Relaxed surfaces of Cu3Al2 (Cmcm)

Miller indices refer to the conventional cell with roughly a = 13.3 Å, b = 4.5 Å, c = 4.2 Å. A slab's termination, or an adsorbate's site, needn't be the most stable one. Unless it was free, the lattice is the bulk crystal's, which may come from another functional.

A (001) slab (8 Al and 12 Cu atoms), relaxed in r2SCAN:
20
Lattice="4.4436 0 0 2.2218 6.6802 0 0 0 20.4981" pbc="T T F"
Al 1.372 1.408 6.961
Al 3.593 5.272 6.961
Cu 3.619 0 7.06
Cu 3.611 2.662 7.063
Cu 1.389 4.018 7.063
Cu 0.851 0 9.206
Al 3.111 1.397 9.161
Cu 5.309 2.671 9.19
Cu 3.088 4.009 9.19
Al 5.333 5.283 9.161
Cu 3.593 0 11.292
Al 1.332 1.397 11.337
Cu 3.578 2.671 11.308
Cu 1.356 4.009 11.308
Al 3.554 5.283 11.337
Cu 0.824 0 13.438
Cu 5.276 2.662 13.435
Cu 3.054 4.018 13.435
Al 3.072 1.408 13.537
Al 5.294 5.272 13.537

A (001) slab with Cl added as an adsorbate (16 Al, 1 Cl and 24 Cu atoms), relaxed in r2SCAN with the first 20 atoms held:
41
Lattice="2.2218 6.6802 0 -8.8873 0 0 0 0 20.4981" pbc="T T F"
Al -7.516 1.408 5.711
Al -3.072 1.408 5.711
Al -5.294 5.272 5.711
Al -0.85 5.272 5.711
Cu -5.268 0 5.81
Cu -0.824 0 5.81
Cu -5.276 2.662 5.813
Cu -0.833 2.662 5.813
Cu -7.498 4.018 5.813
Cu -3.054 4.018 5.813
Al -5.776 1.397 7.911
Al -1.332 1.397 7.911
Cu -3.578 2.671 7.94
Cu 0.866 2.671 7.94
Cu -5.8 4.009 7.94
Cu -1.356 4.009 7.94
Al -3.554 5.283 7.911
Al 0.89 5.283 7.911
Cu -8.036 0 7.956
Cu -3.593 0 7.956
Cu -5.291 0.013 10.047
Cu -0.833 0.005 10.02
Cu -5.299 2.67 10.034
Al -7.545 1.404 10.09
Al -3.098 1.387 10.083
Cu -0.875 2.659 10.13
Cu -7.54 4.014 10.089
Cu -3.071 4.018 10.061
Al -5.317 5.278 10.069
Al -0.884 5.29 10.097
Cu -3.661 2.677 12.124
Cu -5.834 6.66 12.139
Cu -3.638 0.012 12.201
Cu 0.865 2.665 12.197
Cu -5.838 4.025 12.184
Cu -1.418 4.086 12.196
Al -1.444 1.344 12.35
Al -5.812 1.402 12.288
Al -3.625 5.3 12.283
Al 0.866 5.328 12.26
Cl -0.768 2.545 14.178

A (001) slab with Cl added as an adsorbate (16 Al, 1 Cl and 24 Cu atoms), relaxed in r2SCAN with the first 20 atoms held:
41
Lattice="2.2218 6.6802 0 -8.8873 0 0 0 0 20.4981" pbc="T T F"
Al -7.516 1.408 5.711
Al -3.072 1.408 5.711
Al -5.294 5.272 5.711
Al -0.85 5.272 5.711
Cu -5.268 0 5.81
Cu -0.824 0 5.81
Cu -5.276 2.662 5.813
Cu -0.833 2.662 5.813
Cu -7.498 4.018 5.813
Cu -3.054 4.018 5.813
Al -5.776 1.397 7.911
Al -1.332 1.397 7.911
Cu -3.578 2.671 7.94
Cu 0.866 2.671 7.94
Cu -5.8 4.009 7.94
Cu -1.356 4.009 7.94
Al -3.554 5.283 7.911
Al 0.89 5.283 7.911
Cu -8.036 0 7.956
Cu -3.593 0 7.956
Cu -5.29 0.003 10.033
Cu -7.503 4.015 10.05
Al -7.532 1.404 10.077
Al -3.079 1.405 10.088
Cu -5.282 2.661 10.055
Cu -0.842 2.674 10.058
Cu -3.066 4.016 10.063
Al -5.307 5.281 10.067
Al -0.864 5.276 10.098
Cu -0.845 0.003 10.195
Cu -3.67 0 12.117
Cu -5.843 4.013 12.144
Cu -5.739 6.675 12.137
Cu -3.626 2.663 12.176
Cu 0.823 2.669 12.16
Cu -1.406 4.012 12.197
Al -5.814 1.427 12.3
Al -3.596 5.251 12.302
Al -1.405 1.483 12.392
Al 0.814 5.196 12.394
Cl 1.12 6.669 14.265

A (010) slab (16 Al and 24 Cu atoms), relaxed in r2SCAN with the first 20 atoms held:
40
Lattice="4.2387 0 0 0 13.3604 0 0 0 21.3799" pbc="T T F"
Cu 1.06 3.994 9.307
Cu 1.06 6.68 9.292
Cu 1.06 9.366 9.307
Al 1.06 1.396 9.352
Al 1.06 11.964 9.352
Al 3.179 5.284 9.806
Al 3.179 8.077 9.806
Cu 3.179 0 9.866
Cu 3.179 2.686 9.852
Cu 3.179 10.674 9.852
Cu 1.06 0 11.514
Cu 1.06 2.686 11.528
Cu 1.06 10.674 11.528
Al 1.06 5.284 11.574
Al 1.06 8.077 11.574
Al 3.179 1.396 12.028
Al 3.179 11.964 12.028
Cu 3.179 3.994 12.073
Cu 3.179 6.68 12.088
Cu 3.179 9.366 12.073
Al 1.06 5.273 7.115
Al 1.06 8.087 7.115
Cu 1.06 0 7.246
Cu 1.06 2.668 7.187
Cu 1.06 10.692 7.187
Al 3.179 1.421 7.45
Al 3.179 11.939 7.45
Cu 3.179 4.014 7.589
Cu 3.179 6.68 7.575
Cu 3.179 9.346 7.589
Cu 1.06 4.014 13.791
Cu 1.06 6.68 13.805
Cu 1.06 9.346 13.791
Al 1.06 1.421 13.93
Al 1.06 11.939 13.93
Cu 3.179 0 14.134
Cu 3.179 2.668 14.193
Cu 3.179 10.692 14.193
Al 3.179 5.273 14.265
Al 3.179 8.087 14.265

A (010) slab (16 Al and 24 Cu atoms), relaxed in r2SCAN with the first 20 atoms held:
40
Lattice="4.2387 0 0 0 13.3604 0 0 0 21.3799" pbc="T T F"
Cu 1.06 2.668 5.937
Al 1.06 5.273 5.865
Al 1.06 8.087 5.865
Cu 1.06 10.692 5.937
Cu 1.06 0 5.996
Al 3.179 1.421 6.2
Al 3.179 11.939 6.2
Cu 3.179 4.014 6.339
Cu 3.179 6.68 6.325
Cu 3.179 9.346 6.339
Cu 1.06 6.68 8.042
Al 1.06 1.396 8.102
Cu 1.06 3.994 8.057
Cu 1.06 9.366 8.057
Al 1.06 11.964 8.102
Cu 3.179 0 8.616
Cu 3.179 2.686 8.602
Al 3.179 5.284 8.556
Al 3.179 8.077 8.556
Cu 3.179 10.674 8.602
Cu 1.06 0 10.348
Cu 1.06 2.685 10.302
Cu 1.06 10.675 10.302
Al 1.06 5.277 10.41
Al 1.06 8.083 10.41
Al 3.179 1.409 10.748
Cu 3.179 6.68 10.723
Al 3.179 11.952 10.748
Cu 3.179 4.002 10.784
Cu 3.179 9.359 10.784
Cu 1.06 4.003 12.577
Cu 1.06 6.68 12.597
Cu 1.06 9.357 12.577
Al 1.06 1.421 12.691
Al 1.06 11.939 12.691
Cu 3.179 0 12.86
Cu 3.179 2.672 12.925
Cu 3.179 10.689 12.925
Al 3.179 5.282 12.974
Al 3.179 8.078 12.974

A (010) slab with Cl added as an adsorbate (32 Al, 1 Cl and 48 Cu atoms), relaxed in r2SCAN with the first 40 atoms held:
81
Lattice="8.4774 0 0 0 13.3604 0 0 0 21.3799" pbc="T T F"
Cu 1.06 2.668 5.937
Cu 5.298 2.668 5.937
Al 1.06 5.273 5.865
Al 5.298 5.273 5.865
Al 1.06 8.087 5.865
Al 5.298 8.087 5.865
Cu 1.06 10.692 5.937
Cu 5.298 10.692 5.937
Cu 1.06 0 5.996
Cu 5.298 0 5.996
Al 3.179 1.421 6.2
Al 7.418 1.421 6.2
Al 3.179 11.939 6.2
Al 7.418 11.939 6.2
Cu 3.179 4.014 6.339
Cu 7.418 4.014 6.339
Cu 3.179 6.68 6.325
Cu 7.418 6.68 6.325
Cu 3.179 9.346 6.339
Cu 7.418 9.346 6.339
Cu 1.06 6.68 8.042
Cu 5.298 6.68 8.042
Al 1.06 1.396 8.102
Al 5.298 1.396 8.102
Cu 1.06 3.994 8.057
Cu 5.298 3.994 8.057
Cu 1.06 9.366 8.057
Cu 5.298 9.366 8.057
Al 1.06 11.964 8.102
Al 5.298 11.964 8.102
Cu 3.179 0 8.616
Cu 7.418 0 8.616
Cu 3.179 2.686 8.602
Cu 7.418 2.686 8.602
Al 3.179 5.284 8.556
Al 7.418 5.284 8.556
Al 3.179 8.077 8.556
Al 7.418 8.077 8.556
Cu 3.179 10.674 8.602
Cu 7.418 10.674 8.602
Cu 1.057 0 10.337
Cu 5.301 0 10.337
Cu 1.058 2.69 10.302
Cu 5.3 2.69 10.302
Cu 1.058 10.671 10.302
Cu 5.3 10.671 10.302
Al 1.055 5.273 10.362
Al 5.303 5.273 10.362
Al 1.055 8.087 10.362
Al 5.303 8.087 10.362
Al 3.179 1.407 10.74
Al 7.418 1.412 10.743
Cu 3.179 6.68 10.704
Al 7.418 11.948 10.743
Al 3.179 11.953 10.74
Cu 3.179 4.002 10.771
Cu 7.418 4.017 10.805
Cu 7.418 9.343 10.805
Cu 3.179 9.358 10.771
Cu 7.418 6.68 10.943
Cu 1.092 6.68 12.483
Cu 5.266 6.68 12.483
Cu 1.051 4.024 12.556
Cu 5.307 4.024 12.556
Cu 1.051 9.336 12.556
Cu 5.307 9.336 12.556
Al 1.058 1.424 12.675
Al 5.3 1.424 12.675
Al 1.058 11.937 12.675
Al 5.3 11.937 12.675
Cu 3.179 0 12.859
Cu 7.418 0 12.851
Cu 3.179 2.681 12.905
Cu 7.418 2.68 12.932
Cu 3.179 10.679 12.905
Cu 7.418 10.681 12.932
Al 3.179 5.289 12.958
Al 3.179 8.071 12.958
Al 7.418 5.259 13.146
Al 7.418 8.101 13.146
Cl 7.418 6.68 15.061

A (010) slab with Cl added as an adsorbate (32 Al, 1 Cl and 48 Cu atoms), relaxed in r2SCAN with the first 40 atoms held:
81
Lattice="8.4774 0 0 0 13.3604 0 0 0 21.3799" pbc="T T F"
Cu 1.06 2.668 5.937
Cu 5.298 2.668 5.937
Al 1.06 5.273 5.865
Al 5.298 5.273 5.865
Al 1.06 8.087 5.865
Al 5.298 8.087 5.865
Cu 1.06 10.692 5.937
Cu 5.298 10.692 5.937
Cu 1.06 0 5.996
Cu 5.298 0 5.996
Al 3.179 1.421 6.2
Al 7.418 1.421 6.2
Al 3.179 11.939 6.2
Al 7.418 11.939 6.2
Cu 3.179 4.014 6.339
Cu 7.418 4.014 6.339
Cu 3.179 6.68 6.325
Cu 7.418 6.68 6.325
Cu 3.179 9.346 6.339
Cu 7.418 9.346 6.339
Cu 1.06 6.68 8.042
Cu 5.298 6.68 8.042
Al 1.06 1.396 8.102
Al 5.298 1.396 8.102
Cu 1.06 3.994 8.057
Cu 5.298 3.994 8.057
Cu 1.06 9.366 8.057
Cu 5.298 9.366 8.057
Al 1.06 11.964 8.102
Al 5.298 11.964 8.102
Cu 3.179 0 8.616
Cu 7.418 0 8.616
Cu 3.179 2.686 8.602
Cu 7.418 2.686 8.602
Al 3.179 5.284 8.556
Al 7.418 5.284 8.556
Al 3.179 8.077 8.556
Al 7.418 8.077 8.556
Cu 3.179 10.674 8.602
Cu 7.418 10.674 8.602
Cu 1.06 0.002 10.335
Cu 5.298 0.002 10.335
Cu 1.068 2.689 10.291
Cu 5.29 2.689 10.291
Cu 1.059 10.671 10.298
Cu 5.299 10.671 10.298
Al 1.059 5.272 10.368
Al 5.299 5.272 10.368
Al 1.066 8.078 10.391
Al 5.292 8.078 10.391
Al 3.179 1.413 10.738
Al 7.418 1.412 10.739
Cu 7.418 6.676 10.716
Al 3.179 11.956 10.735
Al 7.418 11.955 10.739
Cu 7.418 3.998 10.766
Cu 3.179 6.648 10.837
Cu 3.179 9.358 10.767
Cu 7.418 9.356 10.777
Cu 3.179 4.04 10.885
Cu 1.073 4.015 12.537
Cu 5.285 4.015 12.537
Cu 1.068 6.664 12.542
Cu 5.29 6.664 12.542
Cu 1.056 9.349 12.568
Cu 5.302 9.349 12.568
Al 1.056 1.42 12.672
Al 5.302 1.42 12.672
Al 1.06 11.94 12.672
Al 5.298 11.94 12.672
Cu 3.179 13.354 12.85
Cu 7.418 0 12.856
Cu 3.179 2.639 12.926
Cu 7.418 2.682 12.906
Cu 3.179 10.689 12.906
Cu 7.418 10.682 12.911
Al 7.418 5.28 12.965
Al 3.179 8.099 12.969
Al 7.418 8.055 12.953
Al 3.179 5.249 13.335
Cl 3.179 5.435 15.482

A (010) slab with Cl added as an adsorbate (32 Al, 1 Cl and 48 Cu atoms), relaxed in r2SCAN with the first 40 atoms held:
81
Lattice="8.4774 0 0 0 13.3604 0 0 0 21.3799" pbc="T T F"
Cu 1.06 2.668 5.937
Cu 5.298 2.668 5.937
Al 1.06 5.273 5.865
Al 5.298 5.273 5.865
Al 1.06 8.087 5.865
Al 5.298 8.087 5.865
Cu 1.06 10.692 5.937
Cu 5.298 10.692 5.937
Cu 1.06 0 5.996
Cu 5.298 0 5.996
Al 3.179 1.421 6.2
Al 7.418 1.421 6.2
Al 3.179 11.939 6.2
Al 7.418 11.939 6.2
Cu 3.179 4.014 6.339
Cu 7.418 4.014 6.339
Cu 3.179 6.68 6.325
Cu 7.418 6.68 6.325
Cu 3.179 9.346 6.339
Cu 7.418 9.346 6.339
Cu 1.06 6.68 8.042
Cu 5.298 6.68 8.042
Al 1.06 1.396 8.102
Al 5.298 1.396 8.102
Cu 1.06 3.994 8.057
Cu 5.298 3.994 8.057
Cu 1.06 9.366 8.057
Cu 5.298 9.366 8.057
Al 1.06 11.964 8.102
Al 5.298 11.964 8.102
Cu 3.179 0 8.616
Cu 7.418 0 8.616
Cu 3.179 2.686 8.602
Cu 7.418 2.686 8.602
Al 3.179 5.284 8.556
Al 7.418 5.284 8.556
Al 3.179 8.077 8.556
Al 7.418 8.077 8.556
Cu 3.179 10.674 8.602
Cu 7.418 10.674 8.602
Cu 1.062 2.691 10.297
Cu 5.296 2.691 10.297
Cu 1.068 10.676 10.282
Cu 5.29 10.676 10.282
Cu 1.069 13.353 10.338
Cu 5.289 13.353 10.338
Al 1.058 5.284 10.406
Al 5.3 5.284 10.406
Al 1.066 8.084 10.365
Al 5.292 8.084 10.365
Al 3.179 1.404 10.743
Al 7.418 1.404 10.733
Cu 3.179 6.688 10.739
Cu 7.418 6.694 10.726
Al 7.418 11.954 10.732
Cu 3.179 4.013 10.783
Cu 7.418 4.001 10.778
Cu 7.418 9.36 10.754
Al 3.179 11.921 10.785
Cu 3.179 9.337 10.918
Cu 1.043 9.357 12.496
Cu 5.315 9.357 12.496
Cu 1.059 4.017 12.575
Cu 5.299 4.017 12.575
Cu 1.069 6.707 12.573
Cu 5.289 6.707 12.573
Al 1.059 1.43 12.671
Al 5.299 1.43 12.671
Al 1.046 11.958 12.659
Al 5.313 11.958 12.659
Cu 3.179 0.013 12.871
Cu 7.418 0.011 12.856
Cu 3.179 2.681 12.913
Cu 7.418 2.684 12.911
Cu 7.418 10.688 12.9
Al 3.179 5.295 12.979
Al 7.418 5.311 12.954
Al 7.418 8.084 12.974
Cu 3.179 10.733 13.041
Al 3.179 8.068 13.181
Cl 3.179 9.218 15.1
